Relaxed structures: Hg0.4375Cd0.5625Se/ZnTe on GaSb(001)

Each layer is strained to the substrate's lattice, and an alloy is one quasirandom cell.

A superlattice of the two layers (Cd14Hg10Se24Te24Zn24), relaxed in r2SCAN:
96
Lattice="8.6394 0 0 0 8.6394 0 0 0 36.7174" pbc="T T T"
Cd 4.321 0 0.786
Cd 4.322 4.32 0.781
Hg 8.634 4.322 0.758
Hg 8.635 8.638 0.761
Se 2.167 4.335 2.322
Se 6.469 4.32 2.334
Se 2.166 8.627 2.328
Se 6.47 8.638 2.338
Hg 2.169 2.163 3.876
Cd 6.482 2.159 3.865
Cd 2.161 6.48 3.879
Cd 6.477 6.478 3.871
Se 4.343 2.161 5.428
Se 8.628 2.174 5.412
Se 4.32 6.478 5.411
Se 8.637 6.459 5.398
Cd 4.324 8.635 6.947
Hg 8.633 8.633 6.95
Cd 4.327 4.324 6.954
Cd 8.637 4.321 6.963
Se 2.172 0 8.488
Se 2.164 4.319 8.479
Se 6.48 4.336 8.495
Se 6.464 8.625 8.505
Hg 2.165 2.162 10.049
Hg 6.472 2.163 10.047
Hg 2.171 6.476 10.05
Cd 6.475 6.476 10.051
Se 4.318 2.161 11.625
Se 8.638 2.161 11.602
Se 4.337 6.479 11.612
Se 8.631 6.479 11.587
Cd 4.32 4.324 13.148
Cd 4.32 8.636 13.146
Hg 8.634 4.324 13.159
Hg 8.634 8.635 13.158
Se 2.173 4.335 14.699
Se 6.46 4.321 14.713
Se 2.173 8.626 14.698
Se 6.461 8.638 14.712
Hg 2.165 2.161 16.25
Cd 6.482 2.16 16.238
Cd 6.479 6.48 16.246
Cd 2.159 6.481 16.251
Se 4.339 2.16 17.813
Se 8.626 2.161 17.805
Se 4.32 6.48 17.799
Se 8.638 6.48 17.794
Zn 0 -0.001 19.076
Zn 0 4.324 19.072
Zn 4.321 4.323 19.078
Zn 4.321 8.636 19.077
Te 2.159 0 20.578
Te 2.159 4.32 20.578
Te 6.481 4.321 20.583
Te 6.481 8.638 20.582
Zn 2.159 2.16 22.09
Zn 6.48 2.16 22.093
Zn 2.159 6.479 22.091
Zn 6.48 6.479 22.096
Te 0.001 2.16 23.606
Te 4.319 2.159 23.605
Te 0.001 6.48 23.608
Te 4.318 6.48 23.606
Zn 0 0 25.12
Zn 4.319 0 25.119
Zn 0 4.319 25.12
Zn 4.319 4.319 25.119
Te 2.16 0 26.632
Te 6.479 0 26.632
Te 2.16 4.32 26.632
Te 6.479 4.32 26.631
Zn 2.159 2.16 28.144
Zn 6.479 2.16 28.144
Zn 2.159 6.479 28.144
Zn 6.479 6.479 28.144
Te 0 2.16 29.661
Te 4.319 2.16 29.66
Te 0 6.479 29.661
Te 4.319 6.479 29.661
Zn -0.001 0 31.177
Zn 4.319 0 31.176
Zn -0.001 4.319 31.177
Zn 4.319 4.319 31.176
Te 2.159 0 32.694
Te 6.478 0.001 32.693
Te 2.159 4.319 32.695
Te 6.478 4.319 32.694
Zn 2.166 2.159 34.215
Zn 6.473 2.159 34.214
Zn 2.166 6.48 34.213
Zn 6.472 6.48 34.211
Te 4.32 2.158 35.723
Te 8.638 2.159 35.703
Te 4.32 6.481 35.72
Te 8.638 6.481 35.697
